Relaxed structures from a DFT study of Hf(HBr)(NH2)Br adsorbed on Hf/N-terminated HfN(100)

They can include metastable forms and reference structures, such as a clean host or a free molecule. Learned potentials proposed many of the starting structures, and made any amorphous part.

A slab (Br2H3Hf41N41), relaxed in rev-vdW-DF2 with the first 40 atoms held:
87
Lattice="10.1277 0 0 0 10.1277 0 0 0 25" pbc="T T F"
N 0.01 0 6
Hf 5.074 0 6
N 3.048 1.013 6
Hf 8.112 1.013 6
Hf 1.023 2.026 6
N 6.087 2.026 6
Hf 4.061 3.038 6
N 9.125 3.038 6
N 2.035 4.051 6
Hf 7.099 4.051 6
Hf 0.01 5.064 6
N 5.074 5.064 6
Hf 3.048 6.077 6
N 8.112 6.077 6
N 1.023 7.089 6
Hf 6.087 7.089 6
N 4.061 8.102 6
Hf 9.125 8.102 6
Hf 2.035 9.115 6
N 7.099 9.115 6
Hf 0.01 0 8.265
N 5.074 0 8.265
Hf 3.048 1.013 8.265
N 8.112 1.013 8.265
N 1.023 2.026 8.265
Hf 6.087 2.026 8.265
N 4.061 3.038 8.265
Hf 9.125 3.038 8.265
Hf 2.035 4.051 8.265
N 7.099 4.051 8.265
N 0.01 5.064 8.265
Hf 5.074 5.064 8.265
N 3.048 6.077 8.265
Hf 8.112 6.077 8.265
Hf 1.023 7.089 8.265
N 6.087 7.089 8.265
Hf 4.061 8.102 8.265
N 9.125 8.102 8.265
N 2.035 9.115 8.265
Hf 7.099 9.115 8.265
Hf 5.061 0.005 10.52
Hf 8.143 1.022 10.525
Hf 4.035 3.034 10.521
N 9.121 3.038 10.543
Hf 7.117 4.045 10.519
Hf 0.017 5.035 10.527
Hf 3.042 6.065 10.519
Hf 6.089 7.089 10.52
Hf 9.134 8.113 10.519
Hf 2.028 9.137 10.523
N 0.015 0.001 10.573
N 3.045 1.016 10.554
Hf 1.021 2.027 10.643
N 6.088 2.026 10.554
N 2.032 4.05 10.573
N 5.077 5.057 10.56
N 8.12 6.078 10.555
N 1.024 7.087 10.566
N 4.056 8.1 10.556
N 7.1 9.123 10.56
Hf 6.084 2.025 12.69
Hf 5.088 5.073 12.703
Hf 8.108 6.088 12.697
Hf 1.026 7.087 12.709
Hf 4.068 8.094 12.7
Hf 7.091 9.106 12.704
Hf 3.093 0.988 12.792
N 8.081 0.999 12.805
N 1.022 2.026 12.833
N 4.099 3.051 12.792
Hf 9.092 3.058 12.833
Hf 2.068 4.089 12.823
N 7.081 4.061 12.814
N 0.001 5.095 12.808
N 6.089 7.09 12.847
N 2.05 9.078 12.795
N 5.106 10.113 12.802
Hf 10.123 10.081 12.823
N 3.057 6.085 12.856
N 9.125 8.091 12.856
Hf 1.018 2.026 14.927
N 9.22 2.993 15.107
H 9.228 3.92 15.549
Br 3.36 0.871 15.636
H 8.48 2.437 15.553
H 2.151 1.365 17.625
Br 0.882 2.003 17.971

A slab (Br2H3Hf41N41), relaxed in rev-vdW-DF2 with the first 40 atoms held:
87
Lattice="10.1277 0 0 0 10.1277 0 0 0 25" pbc="T T F"
N 0.01 0 6
Hf 5.074 0 6
N 3.048 1.013 6
Hf 8.112 1.013 6
Hf 1.023 2.026 6
N 6.087 2.026 6
Hf 4.061 3.038 6
N 9.125 3.038 6
N 2.035 4.051 6
Hf 7.099 4.051 6
Hf 0.01 5.064 6
N 5.074 5.064 6
Hf 3.048 6.077 6
N 8.112 6.077 6
N 1.023 7.089 6
Hf 6.087 7.089 6
N 4.061 8.102 6
Hf 9.125 8.102 6
Hf 2.035 9.115 6
N 7.099 9.115 6
Hf 0.01 0 8.265
N 5.074 0 8.265
Hf 3.048 1.013 8.265
N 8.112 1.013 8.265
N 1.023 2.026 8.265
Hf 6.087 2.026 8.265
N 4.061 3.038 8.265
Hf 9.125 3.038 8.265
Hf 2.035 4.051 8.265
N 7.099 4.051 8.265
N 0.01 5.064 8.265
Hf 5.074 5.064 8.265
N 3.048 6.077 8.265
Hf 8.112 6.077 8.265
Hf 1.023 7.089 8.265
N 6.087 7.089 8.265
Hf 4.061 8.102 8.265
N 9.125 8.102 8.265
N 2.035 9.115 8.265
Hf 7.099 9.115 8.265
Hf 5.07 0.027 10.527
Hf 8.094 1.02 10.522
Hf 1.048 2.032 10.521
N 6.089 2.026 10.547
Hf 7.068 4.04 10.527
Hf 0.026 5.055 10.522
Hf 3.056 6.051 10.525
Hf 6.077 7.078 10.517
Hf 9.122 8.102 10.517
Hf 2.041 9.125 10.519
N 0.007 0.005 10.56
N 3.052 1.016 10.576
Hf 4.061 3.037 10.645
N 9.123 3.038 10.556
N 2.038 4.047 10.554
N 5.069 5.061 10.563
N 8.114 6.069 10.558
N 1.026 7.09 10.558
N 4.06 8.103 10.565
N 7.093 9.113 10.552
Hf 9.128 3.038 12.694
Hf 8.12 6.082 12.701
Hf 1.018 7.098 12.702
Hf 4.058 8.101 12.708
Hf 7.102 9.103 12.693
Hf 10.121 10.119 12.704
Hf 3.008 0.957 12.805
N 8.131 1 12.822
N 0.991 2.009 12.791
Hf 6.132 1.999 12.835
N 4.059 3.036 12.848
Hf 1.979 4.074 12.802
N 7.131 4.061 12.805
Hf 5.097 5.119 12.811
N 10.104 5.079 12.805
N 3.031 6.109 12.795
N 6.09 7.104 12.845
N 9.122 8.1 12.843
N 5.08 10.097 12.81
N 2.025 9.104 12.857
Hf 4.107 3.113 14.921
N 5.946 1.989 15.128
H 5.859 1.021 15.458
H 6.713 2.429 15.648
Br 1.751 4.092 15.627
Br 5.421 5.187 16.246
H 5.759 5.436 17.798
